Relaxed structures from a DFT study of CH2CHCH2 adsorbed on Al/Co-terminated CoAl(110)

They can include metastable forms and reference structures, such as a clean host or a free molecule. Learned potentials proposed many of the starting structures, and made any amorphous part.

A slab (Al32C3Co32H5), relaxed in rev-vdW-DF2 with the first 32 atoms held:
72
Lattice="9.8332 0 0 -3.2777 9.2708 0 0 0 22.5" pbc="T T F"
Al 0 0 6
Co 2.458 0 6
Al 4.917 0 6
Co 7.375 0 6
Co -0.819 2.318 6
Al 1.639 2.318 6
Co 4.097 2.318 6
Al 6.555 2.318 6
Al -1.639 4.635 6
Co 0.819 4.635 6
Al 3.278 4.635 6
Co 5.736 4.635 6
Co -2.458 6.953 6
Al 0 6.953 6
Co 2.458 6.953 6
Al 4.917 6.953 6
Co 0.819 1.159 8.007
Al 3.278 1.159 8.007
Co 5.736 1.159 8.007
Al 8.194 1.159 8.007
Al 0 3.477 8.007
Co 2.458 3.477 8.007
Al 4.917 3.477 8.007
Co 7.375 3.477 8.007
Co -0.819 5.794 8.007
Al 1.639 5.794 8.007
Co 4.097 5.794 8.007
Al 6.555 5.794 8.007
Al -1.639 8.112 8.007
Co 0.819 8.112 8.007
Al 3.278 8.112 8.007
Co 5.736 8.112 8.007
Co 7.362 0.004 9.999
Al 9.82 0.012 10.003
Al 1.624 2.326 10.003
Co 4.101 2.307 10.003
Co 8.998 2.329 9.998
Co 0.811 4.646 9.999
Al 3.292 4.626 10.001
Co 5.753 4.623 9.998
Al 4.931 6.943 10.001
Co -2.446 6.953 10.003
Al 0.002 6.955 10.027
Co 2.451 6.958 9.995
Co -0.805 9.26 10.014
Al 1.638 9.268 10.027
Al 6.547 2.305 10.05
Al -1.63 4.648 10.051
Co 0.794 1.177 11.922
Co 2.467 3.474 11.925
Co 4.134 5.768 11.922
Co 5.74 8.104 11.925
Co 5.694 1.061 12.04
Co 7.375 3.476 11.97
Al 1.729 5.752 12.039
Co -0.739 5.869 12.043
Al 3.347 8.042 12.039
Al 8.189 1.149 12.13
Al 3.205 1.203 12.062
Al 0.007 3.485 12.129
Al 4.917 3.46 12.126
Al 6.571 5.799 12.126
Co 0.812 8.118 12.105
Al -1.706 8.166 12.061
C 4.413 0.139 13.811
C -0.308 7.372 13.804
C 1.013 7.966 14.016
H 5.375 0.594 14.133
H -0.418 6.311 14.124
H 3.569 0.728 14.227
H -1.144 7.969 14.224
H 1.812 7.399 14.507

A slab (Al32C3Co32H5), relaxed in rev-vdW-DF2 with the first 32 atoms held:
72
Lattice="9.8332 0 0 -3.2777 9.2708 0 0 0 22.5" pbc="T T F"
Al 0 0 6
Co 2.458 0 6
Al 4.917 0 6
Co 7.375 0 6
Co -0.819 2.318 6
Al 1.639 2.318 6
Co 4.097 2.318 6
Al 6.555 2.318 6
Al -1.639 4.635 6
Co 0.819 4.635 6
Al 3.278 4.635 6
Co 5.736 4.635 6
Co -2.458 6.953 6
Al 0 6.953 6
Co 2.458 6.953 6
Al 4.917 6.953 6
Co 0.819 1.159 8.007
Al 3.278 1.159 8.007
Co 5.736 1.159 8.007
Al 8.194 1.159 8.007
Al 0 3.477 8.007
Co 2.458 3.477 8.007
Al 4.917 3.477 8.007
Co 7.375 3.477 8.007
Co -0.819 5.794 8.007
Al 1.639 5.794 8.007
Co 4.097 5.794 8.007
Al 6.555 5.794 8.007
Al -1.639 8.112 8.007
Co 0.819 8.112 8.007
Al 3.278 8.112 8.007
Co 5.736 8.112 8.007
Al 4.917 0 10.015
Co 7.369 0.007 9.994
Al 9.831 0.002 10
Al 1.65 2.311 10.01
Co 4.104 2.317 9.994
Co 9.004 2.323 9.987
Co 0.809 4.647 10
Al 3.281 4.636 10.006
Co 5.751 4.627 10
Co -2.446 6.942 10.004
Co 2.449 6.953 9.995
Al 4.904 6.96 10.017
Co -0.814 9.265 9.989
Al 6.556 2.32 10.05
Al -1.637 4.637 10.059
Al -0.006 6.95 10.052
Co 0.803 1.141 11.924
Co 2.471 3.494 11.928
Co 4.07 5.779 11.937
Co 0.83 8.141 11.947
Co 5.738 8.152 11.929
Co 5.714 1.138 11.955
Al 0.053 3.427 12.021
Al 3.256 1.175 12.137
Al 8.181 1.176 12.121
Al 4.917 3.476 12.117
Co 7.395 3.507 12.08
Co -0.843 5.786 12.125
Al 1.622 5.794 12.121
Al 6.494 5.852 12.052
Al -1.645 8.133 12.09
Al 3.289 8.102 12.14
C -1.807 5.124 14.006
C 7.767 3.683 14.071
C -0.505 5.718 14.138
H 7.175 5.764 14.296
H 8.612 3.102 14.471
H 0.294 5.063 14.508
H 6.842 3.411 14.594
H -0.455 6.722 14.569

A slab (Al32C3Co32H5), relaxed in rev-vdW-DF2 with the first 32 atoms held:
72
Lattice="9.8332 0 0 -3.2777 9.2708 0 0 0 22.5" pbc="T T F"
Al 0 0 6
Co 2.458 0 6
Al 4.917 0 6
Co 7.375 0 6
Co -0.819 2.318 6
Al 1.639 2.318 6
Co 4.097 2.318 6
Al 6.555 2.318 6
Al -1.639 4.635 6
Co 0.819 4.635 6
Al 3.278 4.635 6
Co 5.736 4.635 6
Co -2.458 6.953 6
Al 0 6.953 6
Co 2.458 6.953 6
Al 4.917 6.953 6
Co 0.819 1.159 8.007
Al 3.278 1.159 8.007
Co 5.736 1.159 8.007
Al 8.194 1.159 8.007
Al 0 3.477 8.007
Co 2.458 3.477 8.007
Al 4.917 3.477 8.007
Co 7.375 3.477 8.007
Co -0.819 5.794 8.007
Al 1.639 5.794 8.007
Co 4.097 5.794 8.007
Al 6.555 5.794 8.007
Al -1.639 8.112 8.007
Co 0.819 8.112 8.007
Al 3.278 8.112 8.007
Co 5.736 8.112 8.007
Co 2.445 0.011 10
Co -0.811 2.31 9.988
Co 4.083 2.325 10.003
Al 6.558 2.316 10
Co 0.835 4.629 10
Co 5.729 4.638 9.989
Al 8.185 4.643 10.01
Co 2.462 6.944 9.995
Al 0 6.955 10.005
Al 4.917 6.953 10.015
Co 7.371 6.959 9.993
Al 1.65 9.261 10.017
Co 4.106 9.268 9.994
Al 0.002 0.001 10.05
Al 1.64 2.319 10.059
Al 3.277 4.628 10.053
Co 5.773 1.174 11.928
Co 7.364 3.454 11.924
Co -0.806 5.811 11.928
Co 4.121 5.814 11.948
Co 0.814 8.081 11.936
Al -0.064 3.51 12.022
Co 5.724 8.082 11.954
Al 3.353 1.119 12.05
Co 0.841 1.185 12.081
Al 8.216 1.152 12.122
Co 2.458 3.449 12.125
Al 4.937 3.478 12.09
Al 1.645 5.778 12.121
Al 6.579 5.778 12.138
Al -1.639 8.11 12.116
Al 3.264 8.119 12.14
C 2.148 2.289 14.005
C 0.876 1.568 14.076
C 2.281 3.714 14.141
H 3.036 1.696 14.285
H 0.05 2.173 14.478
H 1.399 4.25 14.514
H 0.926 0.605 14.596
H 3.211 4.09 14.575

A slab (Al32C3Co32H5), relaxed in rev-vdW-DF2 with the first 32 atoms held:
72
Lattice="9.8332 0 0 -3.2777 9.2708 0 0 0 22.5" pbc="T T F"
Al 0 0 6
Co 2.458 0 6
Al 4.917 0 6
Co 7.375 0 6
Co -0.819 2.318 6
Al 1.639 2.318 6
Co 4.097 2.318 6
Al 6.555 2.318 6
Al -1.639 4.635 6
Co 0.819 4.635 6
Al 3.278 4.635 6
Co 5.736 4.635 6
Co -2.458 6.953 6
Al 0 6.953 6
Co 2.458 6.953 6
Al 4.917 6.953 6
Co 0.819 1.159 8.007
Al 3.278 1.159 8.007
Co 5.736 1.159 8.007
Al 8.194 1.159 8.007
Al 0 3.477 8.007
Co 2.458 3.477 8.007
Al 4.917 3.477 8.007
Co 7.375 3.477 8.007
Co -0.819 5.794 8.007
Al 1.639 5.794 8.007
Co 4.097 5.794 8.007
Al 6.555 5.794 8.007
Al -1.639 8.112 8.007
Co 0.819 8.112 8.007
Al 3.278 8.112 8.007
Co 5.736 8.112 8.007
Co 7.361 0.008 10.004
Al 1.629 2.325 10.01
Co 4.112 2.312 10
Co 9.007 2.321 9.988
Al -1.639 4.636 10.015
Co 0.816 4.642 9.994
Al 3.277 4.639 10.006
Co 5.739 4.627 9.995
Co -2.45 6.95 9.994
Al 4.927 6.944 10.017
Co 2.445 6.964 10
Al -3.275 9.27 9.999
Co -0.811 9.263 9.987
Al 4.918 0.002 10.059
Al 6.554 2.311 10.052
Al 0.002 6.955 10.051
Co 0.808 1.137 11.923
Co 2.471 3.494 11.928
Co 7.399 3.496 11.947
Co 4.092 5.765 11.937
Co 5.773 8.128 11.928
Al 3.213 1.192 12.022
Co -0.832 5.766 11.955
Co 5.737 1.134 12.126
Al 8.216 1.161 12.089
Al 0.023 3.461 12.138
Al 4.922 3.462 12.12
Al 1.638 5.794 12.117
Al 6.542 5.802 12.14
Al -1.617 8.105 12.122
Co 0.844 8.143 12.081
Al 3.353 8.074 12.052
C 5.44 0.011 14.01
C 5.562 1.437 14.139
C 0.892 8.554 14.073
H 3.051 8.695 14.296
H 4.675 1.97 14.506
H 0.061 9.156 14.472
H 6.489 1.824 14.569
H 0.944 7.593 14.598

A slab (Al32C3Co32H5), relaxed in rev-vdW-DF2 with the first 32 atoms held:
72
Lattice="9.8332 0 0 -3.2777 9.2708 0 0 0 22.5" pbc="T T F"
Al 0 0 6
Co 2.458 0 6
Al 4.917 0 6
Co 7.375 0 6
Co -0.819 2.318 6
Al 1.639 2.318 6
Co 4.097 2.318 6
Al 6.555 2.318 6
Al -1.639 4.635 6
Co 0.819 4.635 6
Al 3.278 4.635 6
Co 5.736 4.635 6
Co -2.458 6.953 6
Al 0 6.953 6
Co 2.458 6.953 6
Al 4.917 6.953 6
Co 0.819 1.159 8.007
Al 3.278 1.159 8.007
Co 5.736 1.159 8.007
Al 8.194 1.159 8.007
Al 0 3.477 8.007
Co 2.458 3.477 8.007
Al 4.917 3.477 8.007
Co 7.375 3.477 8.007
Co -0.819 5.794 8.007
Al 1.639 5.794 8.007
Co 4.097 5.794 8.007
Al 6.555 5.794 8.007
Al -1.639 8.112 8.007
Co 0.819 8.112 8.007
Al 3.278 8.112 8.007
Co 5.736 8.112 8.007
Co 7.367 0.005 9.99
Al 9.826 0.003 10.014
Al 1.644 2.322 10.041
Co 4.08 2.318 10.025
Al 6.547 2.315 10.012
Co 9.004 2.309 9.976
Co 0.812 4.633 9.985
Al 3.294 4.621 10.016
Co 5.744 4.634 9.997
Al 8.191 4.64 10.036
Co -2.437 6.944 10.01
Al 0 6.951 10.019
Co 2.463 6.967 9.985
Al 4.933 6.963 9.998
Co -0.81 9.265 10.015
Al 1.629 9.267 10.054
Co 0.798 1.162 11.947
Co 7.353 3.451 11.941
Al 1.742 5.764 11.926
Co 4.176 5.824 11.906
Co 5.722 8.105 11.94
Co 5.738 1.182 11.955
Al -0.042 3.464 12.004
Co 2.471 3.521 12.033
Al 3.267 1.154 12.144
Al 4.924 3.487 12.141
Co -0.763 5.841 12.07
Al 6.587 5.794 12.135
Co 0.775 8.021 12.058
Al -1.707 8.143 12.086
Al 3.28 8.136 12.098
Al 8.19 1.144 12.151
C -0.095 6.847 13.715
C 1.618 4.866 13.824
H 0.837 7.548 13.775
C 0.189 5.424 13.87
H 1.653 3.836 14.214
H 2.33 5.464 14.416
H -0.856 7.253 14.396
H -0.487 4.887 14.547
